Relaxed structures: P21/m TiS3(001) on Fm-3m NaBr(110)

3 cells of TiS3(001) on 2 of NaBr(110), with [1-10] along [001]; the film is strained by −0.1% and −3.6% in the plane and +1.0% along its normal. The learned potential PET-MAD placed the film on the substrate, for up to three pairs of terminations. DFT then relaxed up to 6 Å on each side of the interface, with the rest of the substrate held and the rest of the film rigid, and the same atoms of each slab alone.

The interface (18 Br, 18 Na, 54 S and 18 Ti atoms), relaxed in r2SCAN+rVV10:
108
Lattice="0 5.8901 0 -8.3299 0 0 0 0 57.6" pbc="T T F"
Br -8.323 2.943 7.255
Br -4.158 2.943 7.255
Na -4.169 0 7.484
Na -0.004 0 7.484
Na -6.24 2.946 9.287
Na -2.075 2.946 9.287
Br -6.249 5.889 9.416
Br -2.084 5.889 9.416
Br -8.329 2.944 11.448
Br -4.164 2.944 11.448
Na -4.168 5.889 11.499
Na -0.003 5.889 11.499
Br -6.247 0 13.552
Br -2.083 0 13.552
Na -6.247 2.945 13.552
Na -2.083 2.945 13.552
Na -4.165 0 15.634
Na 0 0 15.634
Br -4.165 2.945 15.634
Br 0 2.945 15.634
Br -6.247 0 17.717
Br -2.083 0 17.717
Na -6.247 2.945 17.717
Na -2.083 2.945 17.717
Na -4.166 0.002 19.782
Br -4.166 2.947 19.801
Br -0.002 2.945 19.8
Na -0.004 5.889 19.78
Br -6.253 0.004 21.885
Br -2.087 0.003 21.892
Na -6.25 2.949 21.928
Na -2.09 2.947 21.929
Na -8.329 0.021 23.846
Na -4.177 5.877 23.838
Br -4.17 2.941 23.941
Br -0.007 2.96 23.926
S -4.143 0.068 26.925
S -0.227 5.646 26.934
S -2.982 1.736 27.044
S -6.914 2.015 27.011
S -5.783 3.695 27.016
S -1.383 3.974 27.029
Ti -4.965 1.877 28.497
Ti -7.736 3.831 28.495
Ti -2.186 5.797 28.494
S -0.795 1.868 29.433
S -3.577 3.837 29.433
S -6.351 5.798 29.429
S -3.577 0.882 30.275
S -6.351 2.853 30.282
S -0.793 4.824 30.275
Ti -7.739 0.889 31.213
Ti -2.186 2.852 31.213
Ti -4.962 4.816 31.213
S -5.751 0.738 32.703
S -1.387 1.062 32.73
S -0.198 2.701 32.703
S -4.164 3.026 32.73
S -2.975 4.665 32.703
S -6.941 4.989 32.73
S -3.621 0.807 35.794
S -7.58 1.128 35.822
S -6.398 2.77 35.794
S -2.027 3.091 35.822
S -0.845 4.734 35.794
S -4.803 5.054 35.822
Ti -5.593 0.977 37.311
Ti -0.04 2.941 37.311
Ti -2.816 4.904 37.311
S -1.431 0.975 38.252
S -4.207 2.938 38.252
S -6.984 4.902 38.252
S -6.981 1.958 39.096
S -1.428 3.921 39.096
S -4.205 5.885 39.096
Ti -2.819 1.957 40.038
Ti -5.595 3.921 40.038
Ti -0.042 5.884 40.038
S -0.831 1.807 41.528
S -3.607 3.77 41.528
S -6.384 5.733 41.528
S -2.02 0.167 41.556
S -4.797 2.131 41.556
S -7.573 4.094 41.556
S -8.213 0.233 44.648
S -7.031 1.875 44.619
S -2.659 2.196 44.648
S -1.478 3.839 44.619
S -5.436 4.159 44.648
S -4.254 5.802 44.619
Ti -6.226 0.082 46.136
Ti -0.672 2.046 46.136
Ti -3.449 4.009 46.136
S -2.061 0.079 47.072
S -4.837 2.043 47.072
S -7.614 4.006 47.072
S -7.614 1.063 47.905
S -2.06 3.026 47.905
S -4.837 4.99 47.905
Ti -3.45 1.062 48.848
Ti -6.227 3.026 48.848
Ti -0.674 4.989 48.848
S -1.472 0.911 50.335
S -4.249 2.875 50.335
S -7.026 4.838 50.335
S -5.422 1.224 50.356
S -8.199 3.187 50.356
S -2.645 5.15 50.356

The strained slab of P21/m TiS3(001) alone (54 S and 18 Ti atoms), relaxed in r2SCAN+rVV10:
72
Lattice="0 5.8901 0 -8.3299 0 0 0 0 38.4" pbc="T T F"
S -4.152 0.06 7.513
S -2.992 1.727 7.524
S -6.928 2.023 7.513
S -5.768 3.69 7.525
S -1.375 3.986 7.513
S -0.215 5.654 7.524
Ti -4.962 1.872 9.02
Ti -7.739 3.835 9.02
Ti -2.186 5.799 9.02
S -0.798 1.871 9.958
S -3.574 3.835 9.958
S -6.351 5.798 9.958
S -3.573 0.89 10.801
S -6.35 2.854 10.802
S -0.797 4.817 10.801
Ti -7.739 0.89 11.738
Ti -2.185 2.853 11.738
Ti -4.962 4.816 11.738
S -5.751 0.739 13.228
S -0.198 2.702 13.228
S -2.974 4.666 13.228
S -1.387 1.063 13.255
S -4.163 3.027 13.255
S -6.94 4.99 13.255
S -3.621 0.808 16.318
S -7.579 1.128 16.347
S -6.397 2.771 16.318
S -2.026 3.092 16.347
S -0.844 4.735 16.318
S -4.803 5.055 16.347
Ti -5.592 0.978 17.835
Ti -0.039 2.941 17.835
Ti -2.816 4.905 17.835
S -1.43 0.976 18.776
S -4.207 2.939 18.776
S -6.983 4.902 18.776
S -6.981 1.959 19.62
S -1.428 3.922 19.62
S -4.204 5.885 19.62
Ti -2.818 1.958 20.563
Ti -5.595 3.921 20.563
Ti -0.042 5.885 20.563
S -2.02 0.168 22.08
S -0.83 1.808 22.053
S -4.796 2.132 22.08
S -3.607 3.771 22.053
S -7.573 4.095 22.08
S -6.384 5.734 22.053
S -7.03 1.876 25.143
S -1.477 3.84 25.143
S -4.254 5.803 25.143
S -8.212 0.234 25.172
S -2.659 2.197 25.172
S -5.436 4.16 25.172
Ti -6.225 0.083 26.66
Ti -0.672 2.046 26.66
Ti -3.449 4.01 26.66
S -2.06 0.08 27.596
S -4.837 2.044 27.596
S -7.614 4.007 27.596
S -7.613 1.064 28.429
S -2.06 3.027 28.429
S -4.836 4.99 28.429
Ti -3.45 1.063 29.372
Ti -6.227 3.026 29.372
Ti -0.673 4.99 29.372
S -1.472 0.912 30.86
S -5.421 1.225 30.88
S -4.248 2.876 30.86
S -8.198 3.188 30.88
S -7.025 4.839 30.86
S -2.645 5.151 30.88
